Relaxed structures from a DFT study of SiH3(NMe2) adsorbed on hydroxylated anatase TiO2(001), with 4.7 terminal OH per nm²

They can include metastable forms and reference structures, such as a clean host or a free molecule. Learned potentials proposed many of the starting structures, and made any amorphous part.

A slab (C2H21NO78SiTi36), relaxed in r2SCAN+rVV10 with the first 63 atoms held:
139
Lattice="11.3252 0 0 0 11.3252 0 0 0 33" pbc="T T F"
H 8.209 0.358 5
H 1.219 0.565 5.51
H 5.074 3.08 5.616
O 7.602 0.597 5.709
H 11.316 2.146 5.725
O 0.296 0.587 5.818
O 3.492 0.589 5.821
H 3.692 1.567 5.768
H 7.426 2.144 5.76
O 11.254 3.138 5.788
O 4.137 3.077 5.883
O 7.269 3.125 5.881
O 0.017 5.879 6.621
O 3.733 5.895 6.627
O 7.56 5.909 6.598
O 11.28 9.149 6.622
O 3.805 9.166 6.598
O 7.571 9.197 6.658
Ti 11.31 4.165 7.205
Ti 3.755 10.856 7.22
Ti 7.536 10.867 7.233
Ti 3.772 4.221 7.28
Ti 7.527 4.213 7.252
Ti 11.322 10.812 7.269
Ti -0.001 7.499 7.414
Ti 3.772 7.538 7.405
Ti 7.549 7.511 7.417
O 9.453 11.131 7.65
O 5.666 11.151 7.643
O 1.909 3.917 7.657
O 9.411 4.004 7.693
O 5.644 4.198 7.778
O 5.663 7.532 7.775
O 9.434 7.519 7.785
O 1.884 7.566 7.78
O 1.871 10.9 7.752
O 3.765 3.738 9.233
O 7.541 3.722 9.218
O 11.323 3.737 9.187
O 7.551 11.246 9.197
O 11.315 11.25 9.237
O 3.781 11.277 9.204
O 3.774 7.502 9.328
O 7.546 7.479 9.333
O 11.324 7.494 9.337
Ti 1.874 3.714 9.639
Ti 9.431 3.734 9.633
Ti 5.655 11.305 9.639
Ti 9.438 11.298 9.65
Ti 5.659 3.75 9.663
Ti 1.887 7.501 9.727
Ti 5.658 7.518 9.728
Ti 9.437 7.51 9.728
Ti 1.89 11.271 9.658
O 1.877 1.839 10.058
O 5.665 1.846 10.059
O 9.434 1.844 10.06
O 1.883 5.615 10.093
O 5.657 5.631 10.125
O 9.435 5.617 10.103
O 1.894 9.389 10.119
O 5.66 9.404 10.093
O 9.427 9.398 10.096
O 5.68 11.297 11.643
O 9.405 11.286 11.635
O 1.88 3.726 11.674
O 5.6 3.733 11.677
O 9.493 3.73 11.661
O 1.88 7.514 11.673
O 5.647 7.513 11.692
O 9.437 7.499 11.692
O 1.894 11.285 11.655
Ti 1.883 9.416 12.043
Ti 5.703 9.418 12.044
Ti 9.38 9.41 12.043
Ti 1.895 1.854 12.104
Ti 5.673 1.851 12.119
Ti 9.421 1.85 12.083
Ti 1.878 5.611 12.084
Ti 5.606 5.598 12.09
Ti 9.481 5.587 12.087
O 3.781 9.424 12.442
O 7.542 9.374 12.424
O 11.306 9.405 12.437
O 0.014 1.777 12.507
O 7.554 1.92 12.474
O 0.003 5.632 12.534
O 3.755 5.647 12.515
O 7.538 5.569 12.478
O 3.763 1.801 12.552
O 9.451 1.695 14.009
O 1.89 5.983 14.007
O 1.879 9.384 14.004
O 5.686 9.361 14.02
O 9.398 9.388 14.015
O 1.865 1.734 14.104
O 5.679 1.739 14.061
O 5.616 5.725 14.092
O 9.45 5.694 14.085
Ti 3.775 9.419 14.335
Ti 11.309 9.391 14.328
Ti 7.556 5.633 14.374
Ti 0.013 1.426 14.476
Ti 3.796 1.456 14.544
Ti 7.587 1.683 14.541
Ti 0.016 6.052 14.526
Ti 3.76 6.084 14.496
Ti 7.54 9.464 14.47
O 7.521 11.227 14.784
O 7.525 3.791 14.865
O 7.582 7.48 14.958
O 3.804 7.758 15.121
O 11.263 7.751 15.133
O 3.792 11.061 15.109
O 11.299 11.065 15.076
H 7.523 3.693 15.833
O 0.252 5.009 15.943
O 3.439 5 15.948
O 3.837 2.438 16.004
O 11.056 2.493 15.969
H 0.081 4.023 16.014
H 3.782 3.427 16.075
H 2.505 5.002 16.225
H 10.137 2.438 16.289
H 7.326 5.719 16.281
O 7.965 1.967 16.389
Si 7.356 7.352 16.63
N 7.479 9.245 16.645
H 9.58 9.105 16.837
H 5.41 9.537 16.933
H 8.957 10.759 16.874
H 7.889 1.211 16.976
H 6.372 11.011 17.048
H 5.988 7.244 17.191
C 8.759 9.731 17.189
C 6.358 9.944 17.284
H 8.496 7.093 17.547
H 8.753 9.684 18.283
H 6.397 9.819 18.372

A slab (C2H21NO78SiTi36), relaxed in r2SCAN+rVV10 with the first 63 atoms held:
139
Lattice="11.3252 0 0 0 11.3252 0 0 0 33" pbc="T T F"
H 8.209 0.358 5
H 1.219 0.565 5.51
H 5.074 3.08 5.616
O 7.602 0.597 5.709
H 11.316 2.146 5.725
O 0.296 0.587 5.818
O 3.492 0.589 5.821
H 3.692 1.567 5.768
H 7.426 2.144 5.76
O 11.254 3.138 5.788
O 4.137 3.077 5.883
O 7.269 3.125 5.881
O 0.017 5.879 6.621
O 3.733 5.895 6.627
O 7.56 5.909 6.598
O 11.28 9.149 6.622
O 3.805 9.166 6.598
O 7.571 9.197 6.658
Ti 11.31 4.165 7.205
Ti 3.755 10.856 7.22
Ti 7.536 10.867 7.233
Ti 3.772 4.221 7.28
Ti 7.527 4.213 7.252
Ti 11.322 10.812 7.269
Ti -0.001 7.499 7.414
Ti 3.772 7.538 7.405
Ti 7.549 7.511 7.417
O 9.453 11.131 7.65
O 5.666 11.151 7.643
O 1.909 3.917 7.657
O 9.411 4.004 7.693
O 5.644 4.198 7.778
O 5.663 7.532 7.775
O 9.434 7.519 7.785
O 1.884 7.566 7.78
O 1.871 10.9 7.752
O 3.765 3.738 9.233
O 7.541 3.722 9.218
O 11.323 3.737 9.187
O 7.551 11.246 9.197
O 11.315 11.25 9.237
O 3.781 11.277 9.204
O 3.774 7.502 9.328
O 7.546 7.479 9.333
O 11.324 7.494 9.337
Ti 1.874 3.714 9.639
Ti 9.431 3.734 9.633
Ti 5.655 11.305 9.639
Ti 9.438 11.298 9.65
Ti 5.659 3.75 9.663
Ti 1.887 7.501 9.727
Ti 5.658 7.518 9.728
Ti 9.437 7.51 9.728
Ti 1.89 11.271 9.658
O 1.877 1.839 10.058
O 5.665 1.846 10.059
O 9.434 1.844 10.06
O 1.883 5.615 10.093
O 5.657 5.631 10.125
O 9.435 5.617 10.103
O 1.894 9.389 10.119
O 5.66 9.404 10.093
O 9.427 9.398 10.096
O 5.664 11.297 11.641
O 9.417 11.286 11.631
O 1.881 3.728 11.674
O 5.613 3.735 11.677
O 9.466 3.733 11.667
O 1.873 7.513 11.666
O 5.656 7.509 11.695
O 9.432 7.496 11.692
O 1.893 11.286 11.656
Ti 1.884 9.417 12.044
Ti 5.688 9.419 12.04
Ti 9.397 9.411 12.037
Ti 1.893 1.856 12.104
Ti 5.668 1.851 12.117
Ti 9.416 1.851 12.082
Ti 1.875 5.613 12.078
Ti 5.626 5.596 12.097
Ti 9.451 5.591 12.103
O 3.776 9.411 12.44
O 7.546 9.39 12.406
O 11.314 9.402 12.439
O 0.01 1.788 12.504
O 7.547 1.896 12.47
O 3.763 5.643 12.516
O 7.534 5.577 12.532
O 11.313 5.614 12.538
O 3.759 1.807 12.551
O 9.444 1.658 14.001
O 1.886 6.041 13.977
O 1.883 9.375 14.006
O 5.678 9.381 13.998
O 9.41 9.384 13.997
O 1.861 1.734 14.101
O 5.673 1.747 14.059
O 5.615 5.685 14.127
O 9.436 5.742 14.118
Ti 3.779 9.414 14.342
Ti 11.313 9.387 14.338
Ti 7.545 9.472 14.409
Ti 0.007 1.419 14.469
Ti 3.791 1.456 14.545
Ti 7.575 1.658 14.537
Ti 7.53 5.643 14.464
Ti 0.014 6.058 14.504
Ti 3.743 6.08 14.483
O 7.479 11.211 14.814
O 7.551 3.771 14.864
O 7.477 7.541 14.977
O 3.832 7.747 15.123
O 11.275 7.745 15.134
O 3.79 11.062 15.103
O 11.306 11.063 15.076
H 7.671 3.638 15.818
O 0.329 4.98 15.894
O 3.334 4.986 15.908
O 3.823 2.445 16.003
O 11.041 2.497 15.953
H 0.11 4 15.969
H 3.708 3.431 16.057
H 2.377 4.971 16.11
H 7.876 9.32 16.247
H 10.126 2.414 16.28
O 7.998 1.914 16.381
Si 7.785 7.68 16.634
N 7.591 5.813 16.715
H 5.483 6.016 16.85
H 7.962 1.102 16.896
H 9.634 5.348 17.031
H 6.07 4.36 17.072
H 9.177 7.764 17.134
C 6.284 5.414 17.274
H 8.503 4.054 17.489
C 8.66 5.138 17.468
H 6.705 8.036 17.591
H 6.274 5.564 18.359
H 8.668 5.481 18.509

A slab (C2H21NO78SiTi36), relaxed in r2SCAN+rVV10 with the first 63 atoms held:
139
Lattice="11.3252 0 0 0 11.3252 0 0 0 33" pbc="T T F"
H 8.209 0.358 5
H 1.219 0.565 5.51
H 5.074 3.08 5.616
O 7.602 0.597 5.709
H 11.316 2.146 5.725
O 0.296 0.587 5.818
O 3.492 0.589 5.821
H 3.692 1.567 5.768
H 7.426 2.144 5.76
O 11.254 3.138 5.788
O 4.137 3.077 5.883
O 7.269 3.125 5.881
O 0.017 5.879 6.621
O 3.733 5.895 6.627
O 7.56 5.909 6.598
O 11.28 9.149 6.622
O 3.805 9.166 6.598
O 7.571 9.197 6.658
Ti 11.31 4.165 7.205
Ti 3.755 10.856 7.22
Ti 7.536 10.867 7.233
Ti 3.772 4.221 7.28
Ti 7.527 4.213 7.252
Ti 11.322 10.812 7.269
Ti -0.001 7.499 7.414
Ti 3.772 7.538 7.405
Ti 7.549 7.511 7.417
O 9.453 11.131 7.65
O 5.666 11.151 7.643
O 1.909 3.917 7.657
O 9.411 4.004 7.693
O 5.644 4.198 7.778
O 5.663 7.532 7.775
O 9.434 7.519 7.785
O 1.884 7.566 7.78
O 1.871 10.9 7.752
O 3.765 3.738 9.233
O 7.541 3.722 9.218
O 11.323 3.737 9.187
O 7.551 11.246 9.197
O 11.315 11.25 9.237
O 3.781 11.277 9.204
O 3.774 7.502 9.328
O 7.546 7.479 9.333
O 11.324 7.494 9.337
Ti 1.874 3.714 9.639
Ti 9.431 3.734 9.633
Ti 5.655 11.305 9.639
Ti 9.438 11.298 9.65
Ti 5.659 3.75 9.663
Ti 1.887 7.501 9.727
Ti 5.658 7.518 9.728
Ti 9.437 7.51 9.728
Ti 1.89 11.271 9.658
O 1.877 1.839 10.058
O 5.665 1.846 10.059
O 9.434 1.844 10.06
O 1.883 5.615 10.093
O 5.657 5.631 10.125
O 9.435 5.617 10.103
O 1.894 9.389 10.119
O 5.66 9.404 10.093
O 9.427 9.398 10.096
O 1.809 3.719 11.649
O 5.645 11.289 11.607
O 9.433 11.289 11.635
O 5.718 3.72 11.678
O 9.438 3.724 11.68
O 1.923 7.509 11.691
O 5.64 7.52 11.709
O 9.421 7.517 11.686
O 1.908 11.298 11.66
Ti 5.619 9.41 12.046
Ti 9.438 9.412 12.032
Ti 5.665 1.831 12.067
Ti 1.873 1.864 12.084
Ti 9.433 1.862 12.084
Ti 1.866 5.598 12.088
Ti 5.678 5.581 12.114
Ti 9.432 5.604 12.117
Ti 1.948 9.41 12.06
O 0.018 9.392 12.424
O 7.534 9.415 12.437
O 7.564 1.794 12.493
O 11.308 1.764 12.525
O 3.76 1.91 12.488
O 3.777 5.547 12.478
O 11.305 5.654 12.513
O 3.787 9.45 12.481
O 7.546 5.651 12.558
O 5.674 1.494 13.962
O 1.874 5.787 14.001
O 1.909 9.443 14.026
O 9.445 9.412 13.981
O 5.647 9.517 14.041
O 9.419 1.734 14.093
O 1.859 1.859 14.08
O 5.647 5.647 14.109
O 9.447 5.818 14.074
Ti 0.022 9.408 14.314
Ti 7.555 9.408 14.331
Ti 3.772 5.944 14.424
Ti 7.547 1.399 14.46
Ti 0.009 1.457 14.496
Ti 3.78 1.575 14.455
Ti 0.003 6.061 14.514
Ti 3.802 9.464 14.508
Ti 7.556 6.032 14.553
O 3.769 7.64 14.796
O 3.646 11.236 15.035
O 0.028 7.771 15.099
O 7.506 7.758 15.091
O 0 11.107 15.069
O 7.614 11.064 15.124
O 7.199 2.516 15.886
O 4.129 2.61 15.871
O 11.247 2.499 16.036
H 3.888 3.572 16.032
O 0.173 5.069 15.977
O 3.443 5.055 16.042
O 7.616 5.074 16.031
H 6.244 2.558 16.09
H 0.092 4.077 16.05
H 7.552 4.085 16.074
H 2.507 5.035 16.297
H 10.524 2.314 16.646
H 2.394 7.902 16.824
N 3.966 9.322 16.846
H 4.776 7.364 16.875
H 1.866 9.596 16.94
H 5.545 0.151 17.003
H 5.973 8.657 17.021
C 4.972 8.34 17.315
C 2.615 8.873 17.267
H 3.13 0.463 17.537
Si 4.316 10.918 17.595
H 4.937 8.244 18.405
H 2.558 8.781 18.358
H 4.58 10.598 19.026

A slab (C2H21NO78SiTi36), relaxed in r2SCAN+rVV10 with the first 63 atoms held:
139
Lattice="11.3252 0 0 0 11.3252 0 0 0 33" pbc="T T F"
H 8.209 0.358 5
H 1.219 0.565 5.51
H 5.074 3.08 5.616
O 7.602 0.597 5.709
H 11.316 2.146 5.725
O 0.296 0.587 5.818
O 3.492 0.589 5.821
H 3.692 1.567 5.768
H 7.426 2.144 5.76
O 11.254 3.138 5.788
O 4.137 3.077 5.883
O 7.269 3.125 5.881
O 0.017 5.879 6.621
O 3.733 5.895 6.627
O 7.56 5.909 6.598
O 11.28 9.149 6.622
O 3.805 9.166 6.598
O 7.571 9.197 6.658
Ti 11.31 4.165 7.205
Ti 3.755 10.856 7.22
Ti 7.536 10.867 7.233
Ti 3.772 4.221 7.28
Ti 7.527 4.213 7.252
Ti 11.322 10.812 7.269
Ti -0.001 7.499 7.414
Ti 3.772 7.538 7.405
Ti 7.549 7.511 7.417
O 9.453 11.131 7.65
O 5.666 11.151 7.643
O 1.909 3.917 7.657
O 9.411 4.004 7.693
O 5.644 4.198 7.778
O 5.663 7.532 7.775
O 9.434 7.519 7.785
O 1.884 7.566 7.78
O 1.871 10.9 7.752
O 3.765 3.738 9.233
O 7.541 3.722 9.218
O 11.323 3.737 9.187
O 7.551 11.246 9.197
O 11.315 11.25 9.237
O 3.781 11.277 9.204
O 3.774 7.502 9.328
O 7.546 7.479 9.333
O 11.324 7.494 9.337
Ti 1.874 3.714 9.639
Ti 9.431 3.734 9.633
Ti 5.655 11.305 9.639
Ti 9.438 11.298 9.65
Ti 5.659 3.75 9.663
Ti 1.887 7.501 9.727
Ti 5.658 7.518 9.728
Ti 9.437 7.51 9.728
Ti 1.89 11.271 9.658
O 1.877 1.839 10.058
O 5.665 1.846 10.059
O 9.434 1.844 10.06
O 1.883 5.615 10.093
O 5.657 5.631 10.125
O 9.435 5.617 10.103
O 1.894 9.389 10.119
O 5.66 9.404 10.093
O 9.427 9.398 10.096
O 1.889 11.293 11.65
O 5.642 11.284 11.601
O 9.438 11.296 11.634
O 1.878 3.726 11.675
O 5.67 3.727 11.692
O 9.418 3.728 11.681
O 1.869 7.513 11.674
O 5.66 7.516 11.698
O 9.44 7.51 11.688
Ti 1.875 9.412 12.043
Ti 5.654 9.409 12.03
Ti 9.44 9.415 12.032
Ti 5.651 1.829 12.071
Ti 1.88 1.853 12.107
Ti 9.44 1.861 12.098
Ti 1.871 5.607 12.096
Ti 5.666 5.589 12.123
Ti 9.436 5.599 12.126
O 3.767 9.416 12.437
O 7.545 9.421 12.422
O 11.321 9.432 12.442
O 7.543 1.822 12.504
O 3.774 1.863 12.529
O 11.315 1.853 12.54
O 3.776 5.631 12.531
O 11.318 5.603 12.548
O 7.54 5.633 12.581
O 5.667 1.367 13.96
O 1.889 6.013 14
O 1.879 9.397 14
O 5.66 9.431 13.979
O 9.431 9.388 13.978
O 1.907 1.585 14.056
O 9.392 1.614 14.072
O 5.631 5.758 14.125
O 9.451 5.857 14.08
Ti 7.545 9.375 14.34
Ti 7.534 1.337 14.448
Ti 3.769 9.403 14.355
Ti 11.317 9.417 14.376
Ti 0.002 1.411 14.528
Ti 3.789 1.371 14.495
Ti 0.008 6.098 14.526
Ti 3.769 6.078 14.48
Ti 7.556 6.04 14.559
O 7.526 7.747 15.143
O 3.809 7.751 15.13
O 11.303 7.783 15.179
O 3.751 11.02 15.179
O 7.586 11.01 15.155
O 11.29 11.033 15.206
O 4.088 2.468 15.874
O 7.154 2.47 15.872
O 11.317 2.513 15.858
H 3.844 3.439 15.93
H 0.142 4.013 15.868
O 3.395 4.936 15.896
O 0.237 5.022 15.934
H 7.491 4.03 15.981
O 7.612 5.017 16.004
H 6.192 2.485 16.051
H 2.441 4.926 16.098
H 10.824 2.388 17.12
H 8.979 0.312 17.493
H 8.496 2.925 17.744
H 9.646 4.265 17.865
N 10.478 2.356 18.205
C 9.345 3.314 18.305
H 11.226 11.167 18.414
Si 9.992 0.643 18.51
H 0.583 3.826 18.651
H 1.171 2.157 18.785
C 0.329 2.818 18.981
H 9.069 3.454 19.351
H 9.437 0.613 19.884
H 0.1 2.827 20.047
